Relaxed structures from a DFT study of the 180° domain wall on (10-10) in wurtzite Zn0.833Mg0.167O

They can include metastable forms and reference structures, such as a clean host or a free molecule. Learned potentials proposed many of the starting structures, and made any amorphous part.

The alloy with the wall at one place (Mg18O108Zn90), relaxed in r2SCAN+rVV10:
216
Lattice="10.3565 0 -0.0016 0 9.6954 0.0015 -0.0014 1.6186 25.3136" pbc="T T T"
O 2.937 2.337 0.983
Zn 4.963 2.318 0.996
O 8.091 2.325 0.979
Zn 10.116 2.345 0.997
O 2.929 5.558 0.986
Zn 4.958 5.576 0.995
O 8.111 5.558 0.972
Zn 10.135 5.56 0.994
O 2.926 8.801 0.989
Zn 4.952 8.805 1.004
O 8.114 8.802 0.973
Zn 10.141 8.789 0.986
O 0.349 0.721 1.907
Zn 2.333 0.728 1.892
O 5.565 0.714 1.917
Mg 7.528 0.709 1.898
O 0.386 3.948 1.905
Mg 2.347 3.946 1.893
Zn 7.513 3.947 1.891
O 5.528 3.951 1.914
O 0.368 7.177 1.907
Zn 2.349 7.174 1.894
O 5.547 7.187 1.912
Zn 7.526 7.18 1.872
O 2.936 0.721 3.771
Zn 4.904 0.736 3.775
O 8.114 0.723 3.767
Zn 10.082 0.706 3.781
O 2.941 3.945 3.762
Zn 4.912 3.945 3.792
O 8.119 3.948 3.768
Zn 10.087 3.959 3.761
O 2.945 7.187 3.774
Zn 4.916 7.175 3.777
O 8.124 7.188 3.756
Zn 10.093 7.189 3.772
O 0.34 2.337 4.702
Zn 2.322 2.34 4.703
O 5.557 2.335 4.71
Mg 7.527 2.335 4.705
O 0.362 5.569 4.694
Zn 2.341 5.562 4.695
O 5.538 5.566 4.709
Zn 7.516 5.576 4.689
O 0.381 8.797 4.698
Mg 2.344 8.801 4.699
O 5.519 8.803 4.705
Zn 7.502 8.797 4.693
Zn 10.093 8.784 6.55
O 2.938 2.33 6.573
Zn 4.915 2.328 6.572
O 8.106 2.338 6.571
Zn 10.079 2.337 6.572
O 2.943 5.564 6.568
Zn 4.917 5.56 6.578
O 8.123 5.564 6.562
Zn 10.099 5.58 6.555
O 2.94 8.807 6.563
Zn 4.916 8.814 6.582
O 8.119 8.8 6.56
O 0.331 0.714 7.507
Zn 2.308 0.715 7.514
O 5.557 0.722 7.514
Mg 7.525 0.717 7.493
O 5.555 3.948 7.501
O 0.34 3.956 7.504
Zn 2.316 3.95 7.497
Mg 7.524 3.956 7.5
O 0.357 7.184 7.505
Zn 2.333 7.189 7.492
O 5.529 7.184 7.505
Zn 7.505 7.182 7.488
O 2.959 0.721 9.368
Mg 4.923 0.721 9.365
O 8.101 0.718 9.366
Zn 10.079 0.717 9.386
O 2.945 3.951 9.361
Zn 4.921 3.952 9.365
O 8.121 3.956 9.363
Zn 10.097 3.953 9.383
O 2.934 7.184 9.367
Zn 4.913 7.182 9.376
O 8.141 7.182 9.357
Mg 10.105 7.184 9.363
O 0.355 2.333 10.301
Zn 2.327 2.337 10.291
O 5.528 2.332 10.296
Zn 7.505 2.349 10.304
O 0.356 5.577 10.295
Zn 2.325 5.56 10.295
O 5.533 5.568 10.301
Zn 7.504 5.574 10.292
O 0.348 8.793 10.3
Zn 2.319 8.806 10.296
O 5.526 8.804 10.295
Zn 7.5 8.781 10.298
O 2.942 2.33 12.164
Zn 4.918 2.345 12.169
O 8.124 2.326 12.166
Zn 10.098 2.342 12.173
O 2.954 5.565 12.161
Zn 4.931 5.567 12.178
O 8.133 5.573 12.159
Zn 10.114 5.561 12.168
O 2.942 8.807 12.164
Zn 4.917 8.791 12.169
O 8.123 8.805 12.165
Zn 10.099 8.798 12.177
O 0.332 3.951 13.094
Zn 2.365 3.95 13.068
O 5.523 3.951 13.089
Zn 7.552 3.951 13.065
O 0.341 7.181 13.092
Zn 2.37 7.184 13.07
O 5.518 7.184 13.088
Zn 7.552 7.187 13.079
O 0.347 10.417 13.091
Mg 2.346 10.415 13.081
O 5.52 10.415 13.084
Mg 7.52 10.414 13.078
Zn 5.587 3.945 15.049
Mg 0.398 3.953 15.047
O 2.39 3.95 15.041
O 7.62 3.956 15.03
O 2.421 7.182 15.037
Zn 5.562 7.194 15.05
O 7.59 7.183 15.042
O 2.422 10.418 15.032
O 7.593 10.416 15.029
Zn 0.39 7.175 15.061
Zn 0.39 10.413 15.067
Zn 5.565 10.414 15.055
Zn 3.02 5.558 15.941
Zn 3.006 2.336 15.95
O 4.982 2.338 15.962
Zn 8.184 2.325 15.952
O 10.164 2.34 15.962
O 4.999 5.564 15.963
Mg 8.177 5.572 15.954
O 10.139 5.56 15.956
Zn 2.997 8.808 15.956
O 4.978 8.803 15.973
Zn 8.173 8.808 15.951
O 10.157 8.796 15.966
Zn 0.421 2.332 17.833
O 2.395 2.337 17.825
Zn 5.601 2.342 17.832
O 7.574 2.346 17.827
Zn 0.434 5.576 17.817
O 2.405 5.58 17.817
Zn 5.619 5.567 17.839
O 7.59 5.582 17.823
Zn 0.431 8.801 17.837
O 2.4 8.792 17.831
Zn 5.615 8.805 17.841
O 7.583 8.793 17.834
Zn 3.009 3.96 18.74
Zn 8.182 10.421 18.75
O 4.988 3.956 18.763
Zn 8.192 3.963 18.763
O 10.17 3.958 18.754
Mg 3.017 7.184 18.752
O 4.983 7.186 18.762
Mg 8.19 7.185 18.769
O 10.158 7.183 18.761
Zn 3.007 10.413 18.752
O 4.986 10.421 18.764
O 10.159 10.415 18.759
Zn 0.439 3.965 20.619
O 2.416 3.95 20.622
Mg 5.597 3.954 20.623
O 7.564 3.957 20.627
Zn 0.43 7.184 20.631
O 2.403 7.185 20.611
Zn 5.602 7.185 20.638
O 7.579 7.185 20.624
Zn 0.424 10.41 20.626
O 2.397 10.418 20.624
Zn 5.599 10.428 20.642
O 7.575 10.423 20.623
Zn 8.21 2.342 21.547
Zn 3.022 5.579 21.545
Zn 3.01 8.797 21.547
Mg 3.002 2.33 21.553
O 10.185 2.344 21.554
O 4.964 2.351 21.551
O 4.996 5.562 21.562
Zn 8.195 5.573 21.566
O 10.169 5.569 21.561
O 4.985 8.805 21.563
Zn 8.184 8.803 21.553
O 10.158 8.799 21.555
O 2.393 2.343 23.413
Zn 5.597 2.332 23.419
O 7.577 2.346 23.415
Zn 0.418 2.351 23.445
Zn 0.435 5.565 23.436
O 2.413 5.567 23.425
Mg 5.583 5.593 23.431
O 7.545 5.567 23.423
Zn 0.409 8.802 23.431
O 2.386 8.809 23.416
Zn 5.583 8.812 23.447
O 7.562 8.803 23.419
Zn 2.997 3.94 24.34
O 5.035 3.963 24.346
Mg 8.157 3.963 24.338
O 10.15 3.963 24.339
Zn 2.971 7.203 24.341
O 4.997 7.193 24.349
Zn 8.155 7.181 24.315
O 10.183 7.182 24.341
Zn 2.96 10.425 24.341
Zn 8.151 10.42 24.323
O 10.184 10.421 24.338
O 4.991 10.428 24.353

The alloy with the wall at one place (Mg18O108Zn90), relaxed in r2SCAN+rVV10:
216
Lattice="10.3565 0 -0.0017 0 9.6954 0.0014 -0.0015 1.6184 25.3129" pbc="T T T"
O 2.916 2.334 0.978
Zn 4.941 2.331 0.996
O 8.098 2.329 0.975
Zn 10.13 2.338 0.988
O 2.925 5.564 0.967
Zn 4.954 5.563 0.994
O 8.092 5.567 0.969
Zn 10.124 5.563 0.999
O 2.882 8.795 0.967
Zn 4.913 8.802 0.996
O 8.145 8.801 0.981
Mg 10.14 8.787 0.973
O 0.335 0.712 1.903
Zn 2.313 0.722 1.895
O 5.548 0.712 1.894
Mg 7.512 0.707 1.876
O 0.357 3.949 1.908
O 5.535 3.948 1.907
Zn 2.337 3.96 1.894
Zn 7.52 3.954 1.887
O 0.356 7.177 1.904
Zn 2.331 7.163 1.901
O 5.533 7.188 1.896
Zn 7.514 7.188 1.876
O 8.099 0.734 3.75
O 2.929 0.725 3.765
Zn 4.899 0.716 3.755
Zn 10.07 0.723 3.774
O 2.933 3.94 3.77
O 8.108 3.942 3.769
Zn 4.902 3.952 3.775
Zn 10.077 3.952 3.774
O 2.941 7.185 3.77
Zn 4.915 7.186 3.767
O 8.119 7.185 3.758
Zn 10.093 7.176 3.77
O 0.353 2.335 4.703
Mg 2.319 2.333 4.696
O 5.529 2.331 4.697
Mg 7.497 2.333 4.698
O 0.353 5.564 4.702
Zn 2.332 5.561 4.693
O 5.527 5.568 4.699
Zn 7.503 5.57 4.682
O 0.342 8.8 4.702
Zn 2.32 8.804 4.701
O 5.529 8.803 4.69
Zn 7.507 8.806 4.677
Mg 4.926 8.812 6.548
O 2.93 2.33 6.555
Zn 4.907 2.33 6.571
O 8.111 2.337 6.554
Zn 10.083 2.336 6.571
O 2.934 5.571 6.566
Zn 4.91 5.561 6.571
O 8.113 5.567 6.556
Zn 10.086 5.572 6.567
O 2.959 8.793 6.564
O 8.091 8.799 6.562
Zn 10.066 8.791 6.568
O 0.345 0.713 7.494
Zn 2.319 0.711 7.489
O 5.512 0.715 7.506
Zn 7.487 0.736 7.494
Zn 2.325 3.946 7.485
O 5.528 3.948 7.499
Zn 7.501 3.95 7.489
O 0.349 3.953 7.497
O 0.365 7.185 7.49
Mg 2.327 7.188 7.483
O 5.503 7.194 7.492
Zn 7.477 7.169 7.492
O 2.938 7.194 9.347
O 2.953 0.714 9.361
Mg 4.917 0.727 9.376
O 8.107 0.719 9.359
Zn 10.084 0.729 9.362
O 2.944 3.953 9.356
Zn 4.923 3.952 9.379
O 8.127 3.956 9.353
Zn 10.105 3.959 9.372
Zn 4.919 7.2 9.387
O 8.114 7.183 9.354
Zn 10.088 7.17 9.352
O 0.326 2.336 10.282
Zn 2.35 2.336 10.264
O 5.511 2.335 10.286
Zn 7.541 2.345 10.266
O 0.343 5.572 10.286
Zn 2.374 5.576 10.272
O 5.503 5.574 10.283
Zn 7.534 5.565 10.267
O 0.293 8.797 10.287
Zn 2.329 8.797 10.269
O 5.551 8.817 10.273
Mg 7.546 8.796 10.283
Zn 0.375 2.339 12.245
O 2.403 2.326 12.227
Zn 5.564 2.338 12.247
O 7.59 2.33 12.232
O 2.416 5.572 12.234
Zn 5.55 5.56 12.244
O 7.579 5.572 12.228
O 2.397 8.806 12.228
Zn 5.583 8.808 12.24
O 7.611 8.787 12.235
Zn 0.391 5.575 12.251
Zn 0.374 8.787 12.253
Zn 2.986 3.941 13.136
Zn 8.172 3.954 13.13
Zn 3.004 7.196 13.137
Mg 2.992 10.414 13.14
Zn 8.181 10.41 13.146
O 4.968 3.949 13.162
O 10.15 3.956 13.155
O 4.988 7.19 13.158
Mg 8.17 7.172 13.153
O 10.133 7.177 13.165
O 4.955 10.414 13.15
O 10.165 10.415 13.167
Zn 0.422 3.946 15.023
O 2.393 3.956 15.018
Zn 5.601 3.96 15.029
O 7.571 3.961 15.012
Zn 0.436 7.203 15.026
O 2.404 7.187 15.018
Zn 5.612 7.172 15.033
O 7.581 7.19 15.02
Zn 0.428 10.409 15.045
O 2.398 10.414 15.009
Zn 5.606 10.427 15.011
O 7.574 10.412 15.022
Zn 2.998 2.334 15.946
O 4.977 2.339 15.948
Zn 8.178 2.345 15.939
Mg 2.995 5.569 15.944
Zn 8.193 5.57 15.948
O 10.175 5.573 15.949
Zn 3.018 8.807 15.948
O 10.156 2.336 15.952
O 4.959 5.568 15.951
O 4.998 8.804 15.951
Mg 8.167 8.8 15.961
O 10.137 8.8 15.959
Zn 0.418 2.337 17.822
O 2.395 2.339 17.818
Zn 5.595 2.346 17.814
O 7.569 2.333 17.811
Zn 0.424 5.573 17.827
O 2.399 5.571 17.808
Zn 5.601 5.568 17.807
O 7.575 5.58 17.815
Zn 0.426 8.802 17.826
O 2.4 8.801 17.816
Zn 5.614 8.798 17.821
O 7.59 8.801 17.827
Zn 8.183 3.953 18.724
Zn 3.021 7.181 18.744
Zn 3.02 10.418 18.745
O 10.138 10.418 18.746
Zn 3.008 3.96 18.757
O 4.983 3.957 18.755
O 10.16 3.955 18.752
O 5 7.184 18.762
Mg 8.179 7.185 18.762
O 10.146 7.186 18.754
O 4.996 10.419 18.756
Mg 8.169 10.423 18.753
Mg 0.398 3.955 20.617
O 2.363 3.953 20.612
Zn 5.609 3.954 20.624
O 7.587 3.954 20.611
Zn 0.433 7.185 20.617
O 2.411 7.184 20.617
Mg 5.581 7.185 20.634
O 7.546 7.188 20.614
Zn 0.412 10.418 20.613
O 2.388 10.422 20.608
Zn 5.593 10.42 20.638
O 7.568 10.418 20.615
Zn 3.01 2.347 21.533
O 10.154 2.342 21.538
Zn 3.011 5.547 21.548
Zn 8.187 5.583 21.547
O 10.162 5.57 21.543
Zn 3.008 8.817 21.546
O 10.154 8.798 21.539
O 4.98 2.345 21.555
Zn 8.183 2.329 21.555
O 4.982 5.567 21.55
O 4.98 8.8 21.555
Zn 8.177 8.8 21.55
Zn 0.396 2.331 23.413
O 2.377 2.342 23.399
Zn 5.579 2.339 23.435
O 7.556 2.336 23.421
Zn 0.411 5.574 23.421
O 2.387 5.577 23.415
Zn 5.59 5.557 23.426
O 7.565 5.577 23.414
Zn 0.413 8.804 23.412
O 2.388 8.791 23.411
Zn 5.59 8.816 23.431
O 7.565 8.798 23.421
Zn 2.952 3.953 24.323
O 4.984 3.953 24.345
Zn 8.144 3.961 24.324
O 10.175 3.954 24.334
Mg 2.991 7.185 24.328
O 4.991 7.185 24.335
Mg 8.161 7.185 24.331
O 10.16 7.189 24.337
Zn 2.95 10.42 24.308
O 4.977 10.421 24.346
Zn 8.155 10.414 24.326
O 10.189 10.413 24.334

The alloy with the wall at one place (Mg18O108Zn90), relaxed in r2SCAN+rVV10:
216
Lattice="10.3565 0 0 0 9.6953 0 -0.0056 1.6221 25.3126" pbc="T T T"
O 2.917 2.334 0.978
Zn 4.942 2.33 0.997
O 8.099 2.328 0.976
Zn 10.13 2.338 0.991
O 2.926 5.564 0.967
Zn 4.955 5.564 0.995
O 8.093 5.567 0.971
Zn 10.124 5.563 1.003
O 2.882 8.795 0.967
Zn 4.913 8.802 0.997
O 8.146 8.801 0.983
Mg 10.141 8.786 0.976
O 0.336 0.712 1.904
Zn 2.314 0.723 1.894
O 5.549 0.712 1.895
Mg 7.513 0.707 1.876
O 0.357 3.949 1.911
O 5.537 3.948 1.906
Zn 2.337 3.961 1.891
Zn 7.52 3.953 1.888
O 0.356 7.177 1.906
Zn 2.331 7.162 1.899
O 5.534 7.189 1.896
Zn 7.515 7.188 1.876
O 2.931 0.726 3.764
Zn 4.902 0.716 3.758
O 8.099 0.734 3.751
Zn 10.071 0.724 3.778
O 2.934 3.941 3.767
O 8.11 3.941 3.772
Zn 4.903 3.953 3.775
Zn 10.079 3.951 3.78
O 2.942 7.184 3.769
Zn 4.917 7.186 3.768
O 8.119 7.186 3.76
Zn 10.094 7.176 3.774
O 0.352 2.334 4.705
Mg 2.317 2.334 4.688
O 5.531 2.332 4.693
Mg 7.498 2.332 4.698
O 0.353 5.564 4.703
Zn 2.329 5.56 4.688
O 5.528 5.569 4.698
Zn 7.501 5.569 4.675
O 0.342 8.8 4.703
Zn 2.317 8.803 4.69
O 5.53 8.802 4.692
Zn 7.505 8.807 4.675
O 2.935 2.335 6.546
Zn 4.915 2.333 6.574
O 8.118 2.332 6.555
Zn 10.095 2.33 6.586
O 2.94 5.568 6.561
Zn 4.917 5.561 6.577
O 8.119 5.569 6.553
Zn 10.095 5.572 6.579
O 2.963 8.79 6.554
Mg 4.924 8.811 6.553
O 8.101 8.802 6.563
Zn 10.08 8.796 6.58
O 0.34 0.712 7.492
Zn 2.369 0.711 7.458
O 5.492 0.716 7.484
Zn 7.526 0.733 7.487
Zn 2.363 3.947 7.469
O 5.515 3.949 7.486
O 0.328 3.952 7.488
Zn 7.545 3.95 7.473
O 0.358 7.186 7.478
Mg 2.351 7.185 7.47
O 5.481 7.195 7.486
Zn 7.516 7.172 7.472
O 2.447 0.717 9.43
Mg 5.547 0.737 9.434
O 7.543 0.715 9.448
O 2.4 3.959 9.433
O 7.587 3.951 9.432
Zn 0.388 7.189 9.448
O 2.415 7.186 9.426
O 7.588 7.194 9.432
Zn 0.417 0.715 9.457
Zn 0.373 3.955 9.451
Zn 5.555 3.956 9.453
Zn 5.559 7.18 9.452
Zn 8.176 2.328 10.333
Zn 8.17 5.569 10.338
Mg 8.176 8.811 10.341
O 4.973 2.343 10.365
O 10.154 2.329 10.357
Zn 2.997 2.354 10.353
Zn 2.991 5.575 10.351
O 4.968 5.569 10.364
O 10.152 5.575 10.363
Zn 3.015 8.78 10.361
O 4.994 8.809 10.362
O 10.139 8.803 10.356
Zn 0.42 2.341 12.227
O 2.39 2.329 12.224
Zn 5.601 2.338 12.23
O 7.573 2.33 12.216
Zn 0.424 5.576 12.234
O 2.393 5.572 12.228
Zn 5.601 5.559 12.226
O 7.571 5.571 12.217
Zn 0.429 8.784 12.221
O 2.397 8.803 12.227
Zn 5.619 8.809 12.234
O 7.59 8.789 12.215
Zn 2.998 3.947 13.15
Zn 8.181 3.95 13.136
Zn 8.19 10.411 13.15
O 4.976 3.951 13.159
O 10.156 3.954 13.151
Zn 3.018 7.189 13.153
O 4.997 7.185 13.159
Mg 8.171 7.176 13.158
O 10.138 7.184 13.156
Mg 2.999 10.416 13.152
O 4.963 10.418 13.152
O 10.174 10.41 13.155
Zn 0.42 3.946 15.016
O 2.394 3.957 15.021
Zn 5.599 3.96 15.024
O 7.572 3.96 15.01
Zn 0.431 7.204 15.014
O 2.403 7.186 15.022
Zn 5.611 7.171 15.033
O 7.582 7.19 15.02
Zn 0.423 10.407 15.034
O 2.397 10.414 15.014
Zn 5.606 10.428 15.008
O 7.578 10.411 15.018
Zn 8.18 2.344 15.94
Zn 8.195 5.57 15.949
O 10.177 5.574 15.948
Zn 2.999 2.333 15.951
O 4.978 2.34 15.951
O 10.157 2.335 15.952
Mg 2.995 5.569 15.95
O 4.959 5.567 15.954
Zn 3.019 8.807 15.952
O 5 8.805 15.953
Mg 8.169 8.8 15.963
O 10.138 8.8 15.96
Zn 0.418 2.336 17.819
O 2.395 2.339 17.821
Zn 5.596 2.346 17.815
O 7.57 2.332 17.811
Zn 0.423 5.573 17.825
O 2.399 5.571 17.813
Zn 5.602 5.567 17.808
O 7.577 5.58 17.815
Zn 0.427 8.802 17.824
O 2.4 8.8 17.819
Zn 5.615 8.798 17.822
O 7.591 8.801 17.829
Zn 8.184 3.953 18.725
Zn 3.022 7.181 18.747
Zn 3.021 10.418 18.747
O 10.139 10.418 18.748
Zn 3.009 3.96 18.76
O 4.984 3.957 18.758
O 10.161 3.954 18.753
O 5.001 7.183 18.763
Mg 8.18 7.185 18.762
O 10.147 7.186 18.756
O 4.997 10.419 18.758
Mg 8.17 10.423 18.754
Mg 0.399 3.955 20.617
O 2.363 3.952 20.614
Zn 5.61 3.954 20.626
O 7.588 3.954 20.612
Zn 0.433 7.185 20.617
O 2.412 7.183 20.619
Mg 5.582 7.185 20.636
O 7.547 7.188 20.615
Zn 0.412 10.417 20.613
O 2.389 10.422 20.61
Zn 5.594 10.42 20.639
O 7.569 10.417 20.616
Zn 3.012 2.346 21.534
O 10.155 2.342 21.54
Zn 3.012 5.547 21.549
Zn 8.189 5.583 21.548
O 10.163 5.57 21.546
Zn 3.009 8.817 21.547
O 10.155 8.798 21.542
O 4.981 2.344 21.557
Zn 8.184 2.328 21.556
O 4.983 5.567 21.552
O 4.981 8.8 21.556
Zn 8.178 8.8 21.551
Zn 0.397 2.331 23.414
O 2.378 2.342 23.4
Zn 5.58 2.339 23.436
O 7.558 2.336 23.422
Zn 0.412 5.574 23.422
O 2.388 5.577 23.416
Zn 5.591 5.557 23.427
O 7.566 5.577 23.415
Zn 0.414 8.803 23.413
O 2.388 8.79 23.412
Zn 5.591 8.816 23.432
O 7.566 8.798 23.422
Zn 2.953 3.953 24.323
O 4.985 3.953 24.346
Zn 8.145 3.961 24.325
O 10.176 3.954 24.337
Mg 2.993 7.185 24.328
O 4.992 7.185 24.335
Mg 8.162 7.185 24.333
O 10.161 7.188 24.34
Zn 2.951 10.42 24.309
O 4.978 10.421 24.347
Zn 8.157 10.413 24.327
O 10.19 10.413 24.337

The alloy with the wall at one place (Mg18O108Zn90), relaxed in r2SCAN+rVV10:
216
Lattice="10.3565 0 0 0 9.6953 0 -0.0056 1.6221 25.3126" pbc="T T T"
O 2.924 2.335 0.985
Zn 4.949 2.332 1.003
O 8.106 2.33 0.982
Zn 10.137 2.339 0.996
O 2.933 5.566 0.975
Zn 4.961 5.565 1.002
O 8.1 5.568 0.975
Zn 10.131 5.564 1.007
O 2.889 8.796 0.974
Zn 4.92 8.804 1.003
O 8.153 8.802 0.988
Mg 10.148 8.788 0.982
O 0.343 0.714 1.909
Zn 2.321 0.724 1.903
O 5.556 0.714 1.901
Mg 7.52 0.708 1.883
O 5.543 3.949 1.914
O 0.365 3.951 1.915
Zn 2.345 3.962 1.901
Zn 7.527 3.956 1.894
O 0.363 7.179 1.911
Zn 2.338 7.164 1.908
O 5.541 7.19 1.903
Zn 7.522 7.189 1.883
O 2.937 0.727 3.772
Zn 4.907 0.717 3.762
O 8.106 0.736 3.757
Zn 10.078 0.724 3.782
O 2.94 3.942 3.777
O 8.116 3.944 3.776
Zn 4.909 3.953 3.781
Zn 10.085 3.954 3.782
O 2.949 7.187 3.777
Zn 4.923 7.188 3.773
O 8.126 7.186 3.765
Zn 10.1 7.178 3.777
O 0.361 2.337 4.708
Mg 2.327 2.334 4.704
O 5.536 2.333 4.704
Mg 7.505 2.335 4.705
O 0.36 5.566 4.708
Zn 2.339 5.563 4.701
O 5.535 5.57 4.704
Zn 7.511 5.572 4.69
O 0.35 8.801 4.708
Zn 2.329 8.805 4.709
O 5.536 8.804 4.697
Zn 7.515 8.808 4.684
O 2.938 2.331 6.562
Zn 4.914 2.331 6.577
O 8.118 2.34 6.561
Zn 10.091 2.338 6.576
O 2.941 5.573 6.573
Zn 4.916 5.563 6.574
O 8.12 5.569 6.564
Zn 10.093 5.573 6.575
O 2.966 8.795 6.571
Mg 4.933 8.813 6.554
O 8.098 8.8 6.569
Zn 10.074 8.793 6.574
O 0.352 0.716 7.499
Zn 2.329 0.713 7.503
O 5.522 0.716 7.513
Zn 7.498 0.738 7.504
Zn 2.337 3.947 7.498
O 0.358 3.954 7.503
O 5.535 3.951 7.505
Zn 7.51 3.951 7.502
O 0.37 7.187 7.498
Mg 2.334 7.189 7.495
O 5.512 7.195 7.498
Zn 7.489 7.171 7.504
O 2.954 0.718 9.371
Mg 4.919 0.729 9.377
O 8.11 0.72 9.371
Zn 10.086 0.731 9.363
O 2.946 3.957 9.368
Zn 4.922 3.961 9.377
O 8.13 3.956 9.364
Zn 10.105 3.955 9.371
O 2.94 7.191 9.358
Zn 4.918 7.195 9.383
O 8.116 7.19 9.367
Zn 10.088 7.178 9.356
O 0.352 2.337 10.302
Zn 2.323 2.339 10.29
O 5.534 2.34 10.298
Zn 7.505 2.348 10.291
O 0.362 5.573 10.298
Zn 2.335 5.578 10.296
O 5.534 5.575 10.305
Zn 7.509 5.566 10.291
O 0.334 8.802 10.298
Zn 2.311 8.797 10.295
O 5.555 8.815 10.294
Mg 7.519 8.801 10.3
O 2.949 2.336 12.157
O 8.128 2.327 12.162
Zn 10.103 2.326 12.182
Zn 4.926 2.357 12.169
O 2.949 5.575 12.168
Zn 4.925 5.578 12.182
O 8.129 5.572 12.158
Zn 10.104 5.561 12.168
O 2.945 8.798 12.159
Zn 4.922 8.777 12.16
O 8.115 8.797 12.164
Zn 10.089 8.819 12.182
O 0.337 3.949 13.085
Zn 2.367 3.948 13.07
O 5.524 3.96 13.091
Zn 7.553 3.953 13.063
O 0.305 7.188 13.097
Zn 2.343 7.192 13.071
O 5.56 7.184 13.083
Mg 7.558 7.179 13.095
O 0.385 10.416 13.085
Mg 2.38 10.417 13.081
O 5.477 10.415 13.089
Zn 7.519 10.412 13.073
Zn 0.385 3.949 15.048
O 2.413 3.96 15.034
O 7.598 3.961 15.03
O 2.412 7.186 15.035
O 7.613 7.193 15.043
O 2.435 10.416 15.035
O 7.582 10.411 15.034
Zn 5.573 3.961 15.053
Zn 0.39 7.201 15.064
Zn 5.585 7.176 15.051
Zn 0.407 10.412 15.055
Zn 5.556 10.428 15.053
Zn 2.997 2.342 15.948
Zn 8.176 2.339 15.934
Mg 3 5.572 15.943
Zn 3.015 8.801 15.947
O 4.978 2.348 15.969
O 10.158 2.332 15.96
O 4.961 5.573 15.96
Zn 8.19 5.572 15.951
O 10.174 5.57 15.969
O 4.998 8.796 15.967
Mg 8.175 8.806 15.96
O 10.142 8.812 15.972
Zn 0.427 2.337 17.831
O 2.401 2.342 17.829
Zn 5.609 2.349 17.833
O 7.579 2.333 17.817
Zn 0.437 5.572 17.844
O 2.409 5.573 17.814
Zn 5.611 5.57 17.819
O 7.581 5.58 17.826
Zn 0.439 8.806 17.841
O 2.408 8.801 17.826
Zn 5.627 8.798 17.836
O 7.599 8.804 17.833
Zn 8.19 3.954 18.729
Zn 3.027 10.42 18.75
Zn 3.014 3.962 18.764
O 4.99 3.96 18.765
O 10.168 3.954 18.761
Zn 3.029 7.182 18.751
O 5.008 7.184 18.771
Mg 8.186 7.187 18.766
O 10.154 7.188 18.761
O 5.003 10.42 18.764
Mg 8.177 10.424 18.759
O 10.145 10.421 18.757
Mg 0.406 3.956 20.625
O 2.37 3.955 20.62
Zn 5.618 3.956 20.634
O 7.595 3.955 20.618
Zn 0.44 7.187 20.625
O 2.419 7.184 20.625
Mg 5.59 7.186 20.643
O 7.554 7.19 20.62
Zn 0.421 10.42 20.622
O 2.397 10.424 20.615
Zn 5.601 10.421 20.647
O 7.576 10.419 20.621
Zn 3.018 2.348 21.539
O 10.162 2.343 21.547
O 10.162 8.8 21.547
O 4.988 2.346 21.563
Zn 8.19 2.33 21.562
Zn 3.019 5.549 21.556
O 4.99 5.569 21.559
Zn 8.195 5.585 21.553
O 10.169 5.572 21.551
Zn 3.016 8.818 21.552
O 4.988 8.801 21.563
Zn 8.184 8.802 21.557
Zn 0.404 2.333 23.421
O 2.385 2.344 23.406
Zn 5.586 2.341 23.443
O 7.564 2.338 23.428
Zn 0.419 5.575 23.428
O 2.395 5.579 23.423
Zn 5.598 5.558 23.434
O 7.573 5.579 23.42
Zn 0.421 8.805 23.419
O 2.395 8.792 23.418
Zn 5.597 8.817 23.439
O 7.573 8.8 23.427
Zn 2.959 3.954 24.331
Zn 8.152 3.963 24.331
O 10.183 3.956 24.342
Mg 2.999 7.187 24.335
O 4.999 7.187 24.342
Mg 8.168 7.187 24.338
O 10.167 7.19 24.345
Zn 2.957 10.421 24.315
Zn 8.163 10.415 24.334
O 10.197 10.415 24.343
O 4.991 3.955 24.353
O 4.984 10.423 24.353
